Relaxed surfaces of Sm6MoO12 (R-3)

Miller indices refer to the conventional cell with roughly a = 10.1 Å, c = 9.7 Å. A slab's termination, or an adsorbate's site, needn't be the most stable one. Unless it was free, the lattice is the bulk crystal's, which may come from another functional.

A (0001) slab (4 Mo, 48 O and 24 Sm atoms), relaxed in r2SCAN+rVV10:
76
Lattice="9.9595 0 0 4.9797 8.6252 0 0 0 27.1049" pbc="T T F"
O 8.347 0.378 7.857
O 1.134 1.207 7.857
O 5.458 7.04 7.857
O 8.693 4.193 8.136
O 11.941 5.432 8.136
O 9.244 7.625 8.136
Sm 10.772 3.568 8.64
Sm 7.664 6.138 8.64
Sm 11.443 7.544 8.64
Mo 0 0 8.668
Sm 3.416 0.934 9.054
Sm 7.442 2.491 9.054
Sm 4.081 5.2 9.054
O 5.754 0.999 9.383
O 2.968 3.142 9.383
O 6.217 4.484 9.383
O 9.479 1.625 9.881
O 13.772 7.397 9.881
O 6.627 8.229 9.881
O 10.513 4.203 10.908
O 8.343 6.044 10.908
O 11.023 7.003 10.908
O 3.693 1.211 11.299
O 7.064 2.592 11.299
O 4.182 4.822 11.299
Sm 5.833 0.681 11.717
Sm 2.653 3.233 11.717
Sm 6.453 4.711 11.717
Mo 9.959 5.75 12.014
Sm 9.164 2.205 12.155
Sm 13.427 6.834 12.155
Sm 7.287 8.211 12.155
O 7.894 0.336 12.622
O 1.323 1.621 12.622
O 5.722 6.669 12.622
O 8.875 4.546 13.017
O 11.544 5.413 13.017
O 9.459 7.291 13.017
O 5.48 1.334 14.088
O 3.395 3.212 14.088
O 6.064 4.079 14.088
O 9.217 1.957 14.483
O 13.616 7.004 14.483
O 7.045 8.29 14.483
Sm 7.652 0.414 14.95
Sm 1.512 1.791 14.95
Sm 5.775 6.42 14.95
Mo 4.98 2.875 15.091
Sm 8.486 3.914 15.387
Sm 12.286 5.392 15.387
Sm 9.106 7.944 15.387
O 10.757 3.803 15.806
O 7.875 6.033 15.806
O 11.247 7.414 15.806
O 3.917 1.622 16.196
O 6.596 2.581 16.196
O 4.426 4.422 16.196
O 8.312 0.396 17.224
O 1.167 1.229 17.224
O 5.46 7 17.224
O 8.722 4.141 17.722
O 11.971 5.483 17.722
O 9.185 7.626 17.722
Sm 10.858 3.425 18.051
Sm 7.497 6.134 18.051
Sm 11.523 7.691 18.051
Mo 0 0 18.437
Sm 3.496 1.081 18.465
Sm 7.275 2.488 18.465
Sm 4.168 5.057 18.465
O 5.695 1 18.969
O 2.998 3.193 18.969
O 6.246 4.432 18.969
O 9.481 1.585 19.248
O 13.806 7.418 19.248
O 6.592 8.247 19.248

A (21-31) slab (4 Mo, 48 O and 24 Sm atoms), relaxed in r2SCAN+rVV10:
76
Lattice="6.573 0 0 -2.9172 13.4886 0 0 0 27.1162" pbc="T T F"
O 3.675 1.964 7.832
O 0.231 0.205 7.989
O 0.428 11.474 8.042
O 0.186 3.804 8.184
O 4.173 9.44 8.527
Sm 1.633 13.439 8.548
Sm 1.576 1.989 8.555
O -0.102 8.041 8.618
Sm 1.696 9.837 8.8
Sm -1.657 11.942 8.937
Sm 1.087 5.663 8.981
Sm 4.75 3.495 9.094
O 2.861 7.367 9.262
Mo 4.753 7.847 9.266
O 5.16 5.982 9.384
O 2.583 4.005 9.572
O 2.668 11.684 9.659
O 2.484 0.235 9.802
O 5.31 1.514 10.29
O -1.717 8.173 11.03
O 1.328 9.656 10.965
O 1.146 5.776 11.168
O -1.683 11.535 11.233
O 5.041 3.844 11.54
O 0.84 2.446 11.774
Sm 2.32 7.749 11.772
Sm 2.646 4.042 11.877
Sm 2.682 11.398 11.913
Sm 2.089 0.032 12.03
Mo 5.656 1.975 12.06
Sm -0.881 6.082 12.125
Sm -0.6 9.903 12.339
O 6.158 0.219 12.513
O 3.674 1.78 12.48
O 3.489 6.088 12.747
O 0.627 11.814 12.762
O 0.411 7.871 12.968
O 3.502 9.457 13.104
O 5.754 2.399 14.012
O 2.273 3.986 14.148
O 2.056 0.043 14.354
O -0.806 5.769 14.369
O -0.991 10.077 14.636
O 3.098 11.638 14.603
Sm 3.283 1.954 14.777
Sm 3.564 5.775 14.991
Mo 3.601 9.882 15.056
Sm 0.595 11.825 15.086
Sm 0.002 0.459 15.203
Sm 0.038 7.815 15.239
Sm 0.364 4.108 15.344
O 1.843 9.411 15.343
O 4.215 8.012 15.576
O 4.366 0.321 15.883
O 1.537 6.081 15.948
O 4.401 3.684 16.087
O 1.355 2.201 16.151
O 3.946 10.342 16.826
O 0.2 11.622 17.314
O 0.015 0.173 17.457
O 0.101 7.852 17.545
O 4.097 5.875 17.732
Mo 4.503 4.01 17.85
O -0.178 4.49 17.854
Sm 4.506 8.362 18.022
Sm 1.597 6.194 18.135
Sm 1.423 13.403 18.179
Sm 0.987 2.019 18.316
O 2.786 3.815 18.498
O 5.083 2.417 18.589
Sm 1.108 9.868 18.561
Sm -1.867 11.906 18.568
O 2.498 8.053 18.932
O 2.256 0.383 19.074
O 2.452 11.652 19.127
O -0.991 9.893 19.284

A (0001) slab (6 Mo, 72 O and 36 Sm atoms), relaxed in r2SCAN+rVV10 with the first 38 atoms held:
114
Lattice="9.9595 0 0 4.9797 8.6252 0 0 0 33.4737" pbc="T T F"
O 5.471 1.315 14.099
O 3.383 3.23 14.099
O 6.086 4.08 14.099
O 9.199 1.94 14.488
O 13.64 6.996 14.488
O 7.04 8.314 14.488
Sm 7.625 0.395 14.934
Sm 1.509 1.824 14.934
Sm 5.805 6.406 14.934
Mo 4.98 2.875 15.145
Sm 8.45 3.926 15.355
Sm 12.294 5.355 15.355
Sm 9.135 7.969 15.355
O 10.72 3.81 15.802
O 7.899 6.061 15.802
O 11.259 7.379 15.802
O 3.874 1.67 16.191
O 6.576 2.52 16.191
O 4.489 4.435 16.191
O 8.363 0.355 17.283
O 1.106 1.205 17.283
O 5.471 7.065 17.283
O 8.66 4.121 17.672
O 12.02 5.439 17.672
O 9.199 7.69 17.672
Sm 10.784 3.531 18.119
Sm 7.625 6.145 18.119
Sm 11.469 7.574 18.119
Mo 0 0 18.329
Sm 3.47 1.051 18.539
Sm 7.314 2.48 18.539
Sm 4.155 5.094 18.539
O 5.74 0.935 18.986
O 2.919 3.186 18.986
O 6.279 4.504 18.986
O 9.469 1.56 19.375
O 13.833 7.42 19.375
O 6.576 8.27 19.375
O 8.348 0.379 7.862
O 1.134 1.206 7.862
O 5.457 7.04 7.862
O 8.694 4.192 8.139
O 11.942 5.433 8.139
O 9.243 7.625 8.139
Sm 10.775 3.569 8.641
Sm 7.663 6.134 8.641
Sm 11.441 7.547 8.641
Mo 0 0 8.674
Sm 3.416 0.937 9.058
Sm 7.44 2.49 9.058
Sm 4.083 5.199 9.058
O 5.751 1 9.387
O 2.97 3.144 9.387
O 6.218 4.481 9.387
O 9.478 1.622 9.889
O 13.775 7.397 9.889
O 6.625 8.231 9.889
O 10.515 4.205 10.904
O 8.344 6.042 10.904
O 11.02 7.003 10.904
O 3.687 1.215 11.302
O 7.064 2.585 11.302
O 4.189 4.825 11.302
Sm 5.823 0.682 11.731
Sm 2.659 3.241 11.731
Sm 6.457 4.702 11.731
Mo 9.959 5.75 11.998
Sm 9.158 2.201 12.159
Sm 13.434 6.83 12.159
Sm 7.287 8.219 12.159
O 7.884 0.327 12.633
O 1.321 1.634 12.633
O 5.735 6.664 12.633
O 8.877 4.54 13.003
O 11.548 5.418 13.003
O 9.453 7.292 13.003
O 10.466 4.208 20.471
O 8.371 6.082 20.471
O 11.041 6.96 20.471
O 3.659 1.241 20.84
O 7.055 2.548 20.84
O 4.225 4.836 20.84
Sm 5.782 0.674 21.315
Sm 2.673 3.281 21.315
Sm 6.485 4.67 21.315
Mo 9.959 5.75 21.475
Sm 9.116 2.193 21.743
Sm 13.462 6.798 21.743
Sm 7.301 8.259 21.743
O 7.875 0.29 22.172
O 1.293 1.66 22.172
O 5.771 6.675 22.172
O 8.899 4.497 22.57
O 11.575 5.459 22.57
O 9.404 7.295 22.57
O 5.461 1.253 23.585
O 3.334 3.27 23.585
O 6.144 4.103 23.585
O 9.188 1.875 24.086
O 13.701 7.02 24.086
O 6.989 8.356 24.086
Sm 7.499 0.385 24.416
Sm 1.564 1.938 24.416
Sm 5.876 6.302 24.416
Mo 4.98 2.875 24.8
Sm 8.478 3.954 24.832
Sm 12.256 5.366 24.832
Sm 9.144 7.931 24.832
O 10.676 3.875 25.334
O 7.977 6.067 25.334
O 11.225 7.308 25.334
O 3.846 1.669 25.611
O 6.591 2.496 25.611
O 4.502 4.46 25.611
